Relaxed point defects in Sr5Sn2P6 (Pbam)

Each is one defect in a periodic cell, named by the atoms that it adds and removes. Nearby atoms may have rearranged, and its site needn't be the most stable one. Unless it was free, the lattice is the bulk crystal's, which may come from another functional.

K in place of one Sr atom (KP36Sn12Sr29, charge +1), loosely relaxed in r2SCAN:
78
Lattice="-12.2356 0 0 0 0 -12.4381 0 -13.9131 0" pbc="T T T"
Sr -7.76 -12.928 -12.432
K -10.89 -10.509 -12.382
P -7.854 -9.527 -12.37
P -4.324 -4.339 -12.362
Sr -4.572 -0.96 -12.431
P -5.171 -12.485 -10.354
Sn -2.671 -12.52 -10.382
Sn -8.794 -8.197 -10.393
P -3.977 -8.079 -10.368
P -11.757 -7.882 -10.367
P -8.208 -5.816 -10.358
P -0.57 -5.8 -10.362
Sn -3.379 -5.694 -10.371
P -7.082 -1.468 -10.364
P -2.081 -1.084 -10.369
P -10.137 -12.912 -10.318
Sn -9.586 -1.45 -10.349
P -7.913 -9.565 -8.376
P -4.329 -4.358 -8.358
Sr -7.685 -12.976 -8.305
P -1.683 -11.273 -8.309
Sr -10.839 -10.595 -8.304
Sr -4.698 -10.343 -8.291
Sr -6.107 -6.964 -8.289
Sr -7.529 -3.588 -8.276
Sr -1.383 -3.369 -8.273
P -10.55 -2.689 -8.267
Sr -4.548 -0.976 -8.298
Sr -12.233 -0.021 -8.294
Sr -1.616 -8.034 -8.119
Sr -10.615 -5.909 -8.127
P -10.154 -12.851 -6.227
P -5.141 -12.47 -6.222
Sn -2.64 -12.499 -6.214
P -11.262 -8.459 -6.225
Sn -8.77 -8.393 -6.195
P -4.065 -8.02 -6.208
P -8.166 -5.926 -6.207
Sn -3.463 -5.552 -6.2
P -0.969 -5.515 -6.214
Sn -9.588 -1.419 -6.211
P -7.085 -1.446 -6.221
P -2.095 -1.066 -6.226
Sr -10.67 -5.964 -4.163
P -4.46 -4.286 -4.159
Sr -7.56 -3.604 -4.151
P -10.571 -2.691 -4.161
Sr -7.68 -12.95 -4.143
P -1.671 -11.264 -4.13
Sr -10.787 -10.575 -4.072
Sr -4.669 -10.319 -4.144
P -7.779 -9.636 -4.135
Sr -1.536 -7.934 -4.146
Sr -6.116 -6.968 -4.141
Sr -1.459 -3.342 -4.147
Sr -4.573 -0.984 -4.142
Sr -12.226 -0.009 -4.14
P -10.124 -12.91 -2.096
P -5.18 -12.475 -2.085
Sn -2.676 -12.515 -2.064
Sn -8.777 -8.352 -2.074
P -11.26 -8.256 -2.138
P -4.056 -8.01 -2.09
P -8.135 -5.887 -2.09
Sn -3.471 -5.539 -2.093
P -0.983 -5.513 -2.082
P -7.071 -1.469 -2.071
Sn -9.578 -1.443 -2.096
P -2.092 -1.068 -2.065
Sr -1.581 -8.064 -0.188
Sr -10.617 -5.874 -0.18
Sr -12.191 -13.83 -0.002
P -1.752 -11.27 -0.004
Sr -4.721 -10.347 -0.005
Sr -6.095 -6.942 -0.014
Sr -7.535 -3.586 -0.012
Sr -1.382 -3.324 -0.029
P -10.555 -2.663 -0.007

K in place of one Sr atom (KP36Sn12Sr29, charge -1), relaxed in r2SCAN:
78
Lattice="-12.2356 0 0 0 0 -12.4381 0 -13.9131 0" pbc="T T T"
Sr -1.442 -7.837 -12.437
P -10.139 -12.854 -10.36
Sn -2.643 -12.481 -10.381
P -5.143 -12.447 -10.368
Sn -8.786 -8.368 -10.374
P -4.016 -8 -10.367
Sn -3.5 -5.517 -10.359
P -7.09 -1.471 -10.371
Sn -9.588 -1.408 -10.371
P -2.099 -1.042 -10.365
P -11.281 -8.487 -10.317
P -8.122 -5.934 -10.313
P -1.019 -5.485 -10.339
Sr -7.674 -12.942 -8.293
P -1.665 -11.249 -8.297
Sr -10.772 -10.582 -8.267
Sr -4.665 -10.289 -8.294
P -7.781 -9.634 -8.299
Sr -1.541 -7.926 -8.3
Sr -6.109 -6.974 -8.275
Sr -10.676 -5.997 -8.345
P -4.479 -4.281 -8.277
Sr -7.579 -3.634 -8.295
Sr -1.47 -3.351 -8.287
P -10.583 -2.672 -8.306
Sr -4.574 -0.979 -8.297
Sr -0.005 -0.003 -8.299
P -10.146 -12.897 -6.222
P -5.144 -12.456 -6.222
Sn -2.644 -12.481 -6.22
P -11.256 -8.392 -6.221
Sn -8.755 -8.395 -6.221
P -3.998 -8.002 -6.221
P -8.222 -5.92 -6.219
Sn -3.467 -5.521 -6.222
P -0.966 -5.502 -6.221
Sn -9.596 -1.454 -6.221
P -7.098 -1.464 -6.22
P -2.1 -1.039 -6.22
Sr -10.772 -10.581 -4.176
Sr -6.109 -6.976 -4.166
P -4.478 -4.282 -4.165
Sr -1.47 -3.351 -4.153
Sr -7.674 -12.942 -4.148
P -1.665 -11.249 -4.145
Sr -4.665 -10.289 -4.146
P -7.782 -9.634 -4.142
Sr -1.542 -7.926 -4.135
Sr -10.675 -5.997 -4.103
Sr -7.578 -3.633 -4.145
P -10.584 -2.672 -4.135
Sr -4.573 -0.978 -4.144
Sr -0.006 -0.004 -4.144
P -10.139 -12.856 -2.086
Sn -2.645 -12.481 -2.062
P -5.144 -12.447 -2.076
P -11.283 -8.487 -2.126
Sn -8.786 -8.368 -2.066
P -4.015 -7.999 -2.075
P -8.123 -5.935 -2.128
Sn -3.498 -5.516 -2.083
P -1.018 -5.485 -2.104
P -7.088 -1.471 -2.068
Sn -9.586 -1.41 -2.071
P -2.099 -1.042 -2.073
Sr -0.008 -13.895 -0.001
Sr -7.665 -12.931 -0.002
P -1.654 -11.222 -0.003
Sr -10.77 -10.554 -0.003
Sr -4.641 -10.274 -0.002
P -7.786 -9.62 -0.001
Sr -6.119 -6.96 -0.002
K -10.667 -5.913 -0.002
P -4.483 -4.275 -0.002
Sr -7.636 -3.663 -0.002
Sr -1.436 -3.375 -0.001
P -10.583 -2.6 -0.002
Sr -4.572 -0.985 -0.002

K in place of one Sr atom (KP36Sn12Sr29, charge +3), relaxed in r2SCAN:
78
Lattice="-12.2356 0 0 0 0 -12.4381 0 -13.9131 0" pbc="T T T"
Sr -12.231 -13.884 -12.436
Sr -7.619 -13.003 -12.411
Sr -10.712 -10.602 -12.388
Sr -4.584 -10.344 -12.42
Sr -1.584 -7.853 -12.366
Sr -6.101 -7.023 -12.375
Sr -7.622 -3.583 -12.369
Sr -4.528 -0.979 -12.434
P -7.641 -9.819 -12.215
K -10.802 -5.733 -12.222
P -5.106 -12.485 -10.368
Sn -2.606 -12.47 -10.367
P -11.299 -8.462 -10.363
P -4.05 -7.991 -10.356
P -8.14 -5.926 -10.359
P -7.094 -1.453 -10.357
Sn -9.601 -1.38 -10.356
P -2.07 -1.034 -10.373
P -10.141 -12.828 -10.345
Sn -8.812 -8.344 -10.347
Sn -3.56 -5.494 -10.335
P -1.08 -5.476 -10.309
Sr -10.76 -5.934 -8.378
Sr -0.009 -13.902 -8.29
Sr -7.68 -12.912 -8.288
P -1.663 -11.22 -8.288
Sr -10.807 -10.594 -8.266
Sr -4.691 -10.324 -8.294
P -7.823 -9.602 -8.298
Sr -1.617 -7.942 -8.304
Sr -6.123 -6.965 -8.276
P -4.525 -4.25 -8.273
Sr -7.595 -3.6 -8.29
Sr -1.503 -3.287 -8.288
P -10.595 -2.658 -8.308
Sr -4.566 -0.964 -8.294
P -10.153 -12.862 -6.217
P -5.105 -12.493 -6.224
Sn -2.605 -12.472 -6.219
P -11.293 -8.382 -6.168
Sn -8.799 -8.365 -6.246
P -4.052 -7.987 -6.224
P -8.242 -5.91 -6.182
Sn -3.55 -5.495 -6.228
P -1.045 -5.487 -6.242
Sn -9.619 -1.419 -6.231
P -7.113 -1.446 -6.243
P -2.076 -1.034 -6.199
P -7.634 -9.829 -4.39
Sr -10.847 -5.788 -4.379
Sr -7.64 -13.008 -4.167
Sr -10.723 -10.611 -4.19
Sr -4.599 -10.364 -4.161
Sr -1.673 -7.929 -4.22
Sr -6.11 -7.026 -4.204
Sr -7.585 -3.558 -4.208
Sr -12.234 -13.902 -4.136
P -1.611 -11.214 -4.115
P -4.527 -4.313 -4.118
Sr -1.51 -3.314 -4.126
P -10.573 -2.633 -4.126
Sr -4.544 -0.968 -4.14
P -10.093 -12.797 -2.081
P -5.135 -12.458 -2.072
Sn -2.624 -12.466 -2.059
Sn -8.223 -9.062 -2.085
P -4.102 -8.023 -2.073
P -10.522 -7.95 -2.109
P -8.794 -6.562 -2.139
Sn -3.514 -5.563 -2.08
P -1.001 -5.606 -2.118
P -7.075 -1.541 -2.076
Sn -9.569 -1.376 -2.063
P -2.082 -1.029 -2.063
P -1.605 -11.192 -0.02
P -4.511 -4.31 -0.028
Sr -1.439 -3.356 -0.022
P -10.563 -2.564 -0.013

K in place of one Sr atom (KP36Sn12Sr29, atomic moments summing to 0.5 μB), relaxed in r2SCAN:
78
Lattice="-12.2356 0 0 0 0 -12.4381 0 -13.9131 0" pbc="T T T"
P -10.14 -12.858 -10.362
P -5.148 -12.453 -10.372
Sn -2.648 -12.482 -10.378
Sn -8.772 -8.371 -10.376
P -4.016 -8.003 -10.371
Sn -3.503 -5.517 -10.358
P -7.087 -1.471 -10.377
Sn -9.585 -1.412 -10.379
P -2.097 -1.042 -10.369
P -11.275 -8.479 -10.318
P -8.125 -5.933 -10.318
P -1.017 -5.495 -10.34
Sr -7.671 -12.943 -8.299
P -1.664 -11.245 -8.299
Sr -10.771 -10.602 -8.271
Sr -4.666 -10.305 -8.3
P -7.781 -9.64 -8.306
Sr -1.549 -7.936 -8.309
Sr -6.108 -6.977 -8.282
Sr -10.681 -5.979 -8.34
P -4.476 -4.283 -8.276
Sr -7.575 -3.625 -8.3
Sr -1.468 -3.34 -8.294
P -10.581 -2.67 -8.314
Sr -4.569 -0.979 -8.304
Sr -0.011 -0.006 -8.301
P -10.147 -12.9 -6.229
P -5.144 -12.463 -6.222
Sn -2.642 -12.484 -6.229
P -11.26 -8.399 -6.224
Sn -8.756 -8.403 -6.23
P -4.005 -8.006 -6.227
P -8.221 -5.926 -6.225
Sn -3.47 -5.523 -6.221
P -0.966 -5.506 -6.229
Sn -9.597 -1.458 -6.226
P -7.097 -1.461 -6.229
P -2.099 -1.044 -6.22
Sr -7.671 -12.947 -4.152
P -1.666 -11.249 -4.15
Sr -10.771 -10.607 -4.181
P -7.784 -9.638 -4.151
Sr -1.552 -7.932 -4.15
Sr -6.1 -6.978 -4.169
P -4.478 -4.279 -4.168
Sr -7.575 -3.621 -4.154
Sr -1.466 -3.346 -4.156
Sr -4.667 -10.3 -4.147
Sr -10.682 -5.978 -4.106
P -10.58 -2.671 -4.139
Sr -4.571 -0.981 -4.147
Sr -0.006 -0.007 -4.148
P -10.14 -12.858 -2.093
P -5.147 -12.452 -2.077
Sn -2.646 -12.481 -2.067
P -11.276 -8.481 -2.134
Sn -8.77 -8.379 -2.072
P -4.018 -8.004 -2.073
P -8.132 -5.938 -2.138
Sn -3.501 -5.518 -2.092
P -1.017 -5.497 -2.109
P -7.086 -1.472 -2.074
Sn -9.584 -1.411 -2.073
P -2.098 -1.043 -2.078
Sr -0.007 -13.901 -0.007
Sr -7.667 -12.938 -0.006
P -1.659 -11.229 -0.002
Sr -10.773 -10.575 -0.005
Sr -4.647 -10.289 -0.005
P -7.789 -9.629 -0.004
Sr -1.467 -7.875 -0.011
Sr -6.121 -6.967 -0.005
K -10.672 -5.893 0.001
P -4.478 -4.283 -0.006
Sr -7.634 -3.651 -0.005
Sr -1.429 -3.369 -0.006
P -10.58 -2.602 -0.008
Sr -4.567 -0.989 -0.007

K in place of one Sr atom (KP36Sn12Sr29, charge +2, atomic moments summing to 0.5 μB), loosely relaxed in r2SCAN:
78
Lattice="-12.2356 0 0 0 0 -12.4381 0 -13.9131 0" pbc="T T T"
K -10.886 -10.505 -12.367
P -7.847 -9.537 -12.378
P -4.32 -4.34 -12.359
Sr -4.578 -0.969 -12.435
P -5.166 -12.493 -10.358
Sn -2.669 -12.512 -10.365
Sn -8.715 -8.21 -10.391
P -3.993 -8.087 -10.367
P -11.817 -7.806 -10.379
P -8.196 -5.821 -10.363
P -0.56 -5.829 -10.374
Sn -3.404 -5.703 -10.366
P -7.081 -1.463 -10.359
P -2.073 -1.075 -10.373
P -10.128 -12.911 -10.318
Sn -9.583 -1.455 -10.346
P -7.897 -9.576 -8.371
P -4.328 -4.35 -8.36
Sr -7.675 -12.975 -8.299
P -1.67 -11.268 -8.3
Sr -10.819 -10.62 -8.293
Sr -4.701 -10.364 -8.294
Sr -6.095 -6.956 -8.283
Sr -7.516 -3.58 -8.279
Sr -1.393 -3.339 -8.273
P -10.548 -2.696 -8.271
Sr -4.541 -0.974 -8.293
Sr -12.23 -0.025 -8.287
Sr -1.65 -8.06 -8.129
Sr -10.582 -5.891 -8.13
P -10.151 -12.851 -6.219
P -5.139 -12.478 -6.221
Sn -2.64 -12.503 -6.218
P -11.262 -8.439 -6.238
Sn -8.764 -8.39 -6.201
P -4.062 -8.017 -6.21
P -8.161 -5.925 -6.212
Sn -3.467 -5.545 -6.203
P -0.968 -5.524 -6.232
Sn -9.591 -1.422 -6.214
P -7.087 -1.446 -6.218
P -2.086 -1.071 -6.215
Sr -1.549 -7.948 -4.156
Sr -10.653 -5.938 -4.161
P -4.448 -4.283 -4.155
P -10.565 -2.685 -4.162
Sr -7.668 -12.946 -4.145
P -1.663 -11.264 -4.142
Sr -10.781 -10.582 -4.075
Sr -4.666 -10.328 -4.143
P -7.78 -9.635 -4.145
Sr -6.114 -6.962 -4.144
Sr -7.554 -3.605 -4.146
Sr -1.453 -3.336 -4.146
Sr -4.572 -0.98 -4.139
Sr -12.222 -0.01 -4.138
P -10.117 -12.903 -2.101
P -5.173 -12.479 -2.081
Sn -2.672 -12.508 -2.078
Sn -8.766 -8.362 -2.081
P -11.257 -8.249 -2.133
P -4.058 -8.004 -2.092
P -8.139 -5.897 -2.082
Sn -3.467 -5.531 -2.09
P -0.974 -5.527 -2.075
P -7.073 -1.461 -2.075
Sn -9.579 -1.44 -2.092
P -2.086 -1.061 -2.068
Sr -1.623 -8.1 -0.196
Sr -10.581 -5.839 -0.166
Sr -12.175 -13.829 -0.008
Sr -7.752 -12.922 -0.001
P -1.755 -11.281 -0.001
Sr -4.73 -10.359 -0.004
Sr -6.082 -6.941 -0.019
Sr -7.518 -3.57 -0.012
Sr -1.383 -3.299 -0.039
P -10.548 -2.66 -0.004
